Relaxed crystal structures

Li4SiO3(O2) (P21/m), relaxed in r2SCAN:
{"group": "P2_1/m", "cell": {"a": 5.534, "b": 5.808, "c": 5.873, "beta": 97.94}, "sites": [["Li", "2e", 0.0876, 0.25, 0.3663], ["Li", "2e", 0.3181, 0.25, 0.0633], ["Li", "4f", 0.363, 0.0108, 0.6537], ["Si", "2e", 0.8589, 0.25, 0.7731], ["O", "2e", 0.1412, 0.25, 0.7226], ["O", "2e", 0.6707, 0.25, 0.1612], ["O", "2e", 0.9009, 0.25, 0.0625], ["O", "4f", 0.2873, 0.5187, 0.318]]}
